Relaxed surfaces of AlOF (P-6m2)

Miller indices refer to the conventional cell with roughly a = 3.0 Å, c = 3.7 Å. A slab's termination, or an adsorbate's site, needn't be the most stable one. Unless it was free, the lattice is the bulk crystal's, which may come from another functional.

A (11-20) slab (20 Al, 20 F and 20 O atoms), relaxed in r2SCAN:
60
Lattice="5.3955 0 0 0 7.3498 0 0 0 29.4956" pbc="T T F"
F 0.953 5.65 6.324
F 3.758 4.377 7.581
Al 0.345 5.805 7.849
F 2.667 1.909 8.044
O 4.443 6.987 8.1
Al 2.605 3.607 8.535
O 0.961 4.196 8.637
Al 2.958 0.248 8.681
O 1.384 6.934 8.855
F 0.17 1.958 9.635
Al 5.328 0.095 9.935
Al 5.257 3.752 10.036
O 3.435 3.575 10.098
F 4.996 5.577 10.124
O 3.572 0.416 10.319
F 2.505 5.621 11.451
O 0.702 0.147 11.596
O 0.675 3.756 11.616
Al 2.486 3.79 11.647
Al 2.494 0.148 11.681
F 2.414 1.991 11.849
F 5.272 5.631 13.142
O 3.383 0.034 13.223
Al 5.179 0.118 13.15
F 5.103 1.963 13.178
Al 5.175 3.804 13.193
O 3.381 3.892 13.195
O 0.666 0.123 14.735
F 2.459 1.961 14.659
Al 2.469 3.798 14.741
Al 2.469 0.123 14.755
O 0.666 3.798 14.76
F 2.459 5.636 14.837
Al 5.175 0.129 16.302
O 3.381 0.217 16.301
O 3.383 3.709 16.273
Al 5.179 3.793 16.345
F 5.103 5.638 16.318
F 5.272 1.957 16.353
F 2.414 5.666 17.647
Al 2.486 0.115 17.849
Al 2.494 3.823 17.815
O 0.675 0.081 17.88
O 0.702 3.822 17.9
F 2.505 1.946 18.045
O 3.572 4.091 19.176
F 4.996 1.902 19.372
O 3.435 7.25 19.398
Al 5.257 0.077 19.46
Al 5.328 3.77 19.56
F 0.17 5.633 19.861
O 1.384 3.259 20.64
Al 2.958 3.923 20.815
O 0.961 0.521 20.858
Al 2.605 7.282 20.96
O 4.443 3.312 21.395
F 2.667 5.584 21.452
Al 0.345 2.13 21.647
F 3.758 0.702 21.914
F 0.953 1.975 23.172

A (11-20) slab (10 Al, 10 F and 10 O atoms), relaxed in r2SCAN:
30
Lattice="3.6749 0 0 0 5.3955 0 0 0 27.938" pbc="T T F"
F 1.837 0.345 6.437
Al 0 5.353 7.019
O 0 3.695 7.086
O 0 0.888 8.478
Al 0 2.717 8.511
F 1.837 2.619 8.585
F 1.837 5.381 10
O 0 3.573 10.112
Al 0 5.36 10.059
O 0 0.855 11.613
Al 0 2.658 11.646
F 1.837 2.646 11.663
O 0 3.555 13.207
Al 0 5.352 13.177
F 1.837 5.354 13.164
O 0 0.857 14.731
Al 0 2.654 14.761
F 1.837 2.656 14.774
O 0 3.553 16.325
F 1.837 5.344 16.275
Al 0 5.355 16.292
O 0 0.875 17.826
Al 0 2.662 17.879
F 1.837 2.683 17.938
Al 0 0.02 19.427
F 1.837 5.317 19.353
O 0 3.586 19.46
O 0 0.998 20.852
Al 0 2.655 20.919
F 1.837 3.042 21.501
